Relaxed point defects in HfSe2 (P-3m1)

Each is one defect in a periodic cell, named by the atoms that it adds and removes. Nearby atoms may have rearranged, and its site needn't be the most stable one. Unless it was free, the lattice is the bulk crystal's, which may come from another functional.

F in place of one Se atom (FHf36Se71, charge +1), relaxed in r2SCAN+rVV10:
108
Lattice="11.2552 -6.4982 -6.2071 0 12.9964 -6.2071 11.2552 6.4982 6.2071" pbc="T T T"
Se 11.246 -2.211 -7.752
Se 18.745 10.805 -7.751
Se 9.373 1.058 -7.74
Se 13.134 1.076 -7.742
Se 7.502 4.323 -7.742
Se 11.246 4.324 -7.744
Se 14.999 4.328 -7.742
Se 5.617 7.587 -7.743
Se 9.377 7.581 -7.75
Se 13.117 7.58 -7.749
Se 16.876 7.576 -7.744
Se 3.725 10.84 -7.739
Se 7.49 10.829 -7.745
Se 11.246 10.82 -7.748
Se 14.994 10.824 -7.741
Hf 7.503 -0.014 -6.171
Hf 11.251 -0.026 -6.207
Hf 15.033 0.076 -6.164
Hf 5.626 3.243 -6.193
Hf 9.375 3.235 -6.185
Hf 13.109 3.251 -6.196
Hf 16.892 3.271 -6.195
Hf 3.745 6.501 -6.193
Hf 7.499 6.498 -6.195
Hf 11.244 6.496 -6.183
Hf 14.992 6.498 -6.195
Hf 18.752 6.495 -6.187
Hf 9.369 9.74 -6.184
Hf 13.119 9.741 -6.184
Hf 16.865 9.739 -6.187
Hf 20.614 9.735 -6.18
Hf 1.86 9.756 -6.174
Hf 5.612 9.752 -6.185
Hf 7.491 12.979 -6.195
Hf 11.246 12.983 -6.196
Hf 14.989 12.986 -6.187
F 10.925 -4.524 -5.368
Se 13.135 -1.167 -4.694
Se 9.409 -1.177 -4.649
Se 7.504 2.145 -4.629
Se 11.252 2.13 -4.639
Se 14.999 2.17 -4.622
Se 5.624 5.413 -4.641
Se 9.37 5.405 -4.636
Se 13.123 5.406 -4.636
Se 16.873 5.412 -4.633
Se 3.732 8.677 -4.631
Se 7.49 8.663 -4.634
Se 11.244 8.658 -4.628
Se 14.996 8.658 -4.632
Se 18.752 8.662 -4.628
Se 5.594 11.928 -4.64
Se 9.367 11.911 -4.636
Se 13.121 11.908 -4.632
Se 16.876 11.91 -4.638
Se 20.627 11.944 -4.642
Se 1.81 11.983 -4.648
Se 20.567 1.043 -1.618
Se 3.849 4.388 -1.626
Se 1.835 1.099 -1.546
Se 5.621 1.09 -1.535
Se 9.372 1.081 -1.534
Se 13.122 1.081 -1.536
Se 16.855 1.085 -1.544
Se 7.499 4.334 -1.539
Se 11.251 4.331 -1.543
Se 15.009 4.325 -1.533
Se 18.769 4.294 -1.536
Se 5.628 7.577 -1.538
Se 9.374 7.579 -1.538
Se 13.132 7.577 -1.535
Se 16.895 7.555 -1.529
Se 7.5 10.828 -1.543
Se 11.251 10.834 -1.535
Se 15.005 10.83 -1.534
Se 9.373 14.085 -1.534
Se 13.113 14.104 -1.53
Se 11.227 17.36 -1.535
Hf 2.073 3.364 -0.214
Hf 3.724 0.013 0.001
Hf 18.722 -0.021 -0.02
Hf 22.442 0.003 -0.02
Hf 5.705 3.236 0.041
Hf 9.402 3.248 0.014
Hf 13.126 3.246 0.02
Hf 16.862 3.237 0.028
Hf 20.601 3.19 -0.024
Hf 7.513 6.504 0.03
Hf 11.252 6.502 0.018
Hf 15.002 6.493 0.024
Hf 9.38 9.745 0.018
Hf 13.126 9.745 0.015
Hf 11.248 12.996 0.023
Se 3.677 2.212 1.517
Se 18.783 2.142 1.565
Se 7.501 2.157 1.586
Se 11.247 2.158 1.572
Se 15.002 2.161 1.581
Se 5.627 5.415 1.572
Se 9.38 5.411 1.573
Se 13.126 5.414 1.574
Se 16.884 5.402 1.58
Se 7.498 8.666 1.572
Se 11.251 8.662 1.573
Se 15.005 8.661 1.57
Se 9.375 11.909 1.575
Se 13.127 11.914 1.57
Se 11.244 15.169 1.58

F in place of one Se atom (FHf18Se35, atomic moments summing to 0.6 μB), relaxed in HSE06:
54
Lattice="11.2552 0 0 5.6276 9.7473 0 0 0 12.4141" pbc="T T T"
Hf 9.333 3.174 0.001
Hf 11.232 6.467 0.04
Hf 9.348 9.739 0.036
Hf 5.668 3.243 0.06
Hf 7.492 6.498 0.075
Hf 15.024 6.54 0.065
F 10.867 1.941 0.885
Se 3.684 2.189 1.541
Se 13.125 5.33 1.537
Se 7.514 2.132 1.602
Se 9.364 5.317 1.565
Se 5.622 5.404 1.62
Se 11.226 8.637 1.58
Se 7.422 8.701 1.562
Se 14.994 8.682 1.604
Se 1.875 1.088 4.673
Se 5.626 1.082 4.683
Se 9.39 1.086 4.676
Se 3.747 4.326 4.681
Se 7.514 4.334 4.687
Se 11.259 4.324 4.669
Se 5.631 7.586 4.682
Se 9.381 7.58 4.674
Se 13.133 7.579 4.68
Hf 0.004 0.003 6.231
Hf 7.507 0 6.223
Hf 1.874 3.247 6.229
Hf 9.387 3.247 6.232
Hf 5.63 3.251 6.221
Hf 3.756 6.494 6.218
Hf 7.509 6.503 6.225
Hf 11.255 6.491 6.217
Hf 9.374 9.742 6.224
Se 3.752 2.162 7.767
Se 7.504 2.166 7.766
Se 11.257 2.162 7.782
Se 5.635 5.417 7.765
Se 9.382 5.414 7.773
Se 13.131 5.415 7.769
Se 7.503 8.664 7.778
Se 11.257 8.66 7.763
Se 15.011 8.658 7.762
Se 9.295 1.038 10.823
Se 3.86 4.4 10.779
Se 1.835 1.104 10.921
Se 5.591 1.086 10.89
Se 7.516 4.314 10.906
Se 11.254 4.276 10.925
Se 13.108 7.548 10.893
Se 5.615 7.606 10.907
Se 9.36 7.572 10.911
Hf 2.112 3.379 12.226
Hf 11.164 0.01 12.412
Hf 13.067 9.708 12.409
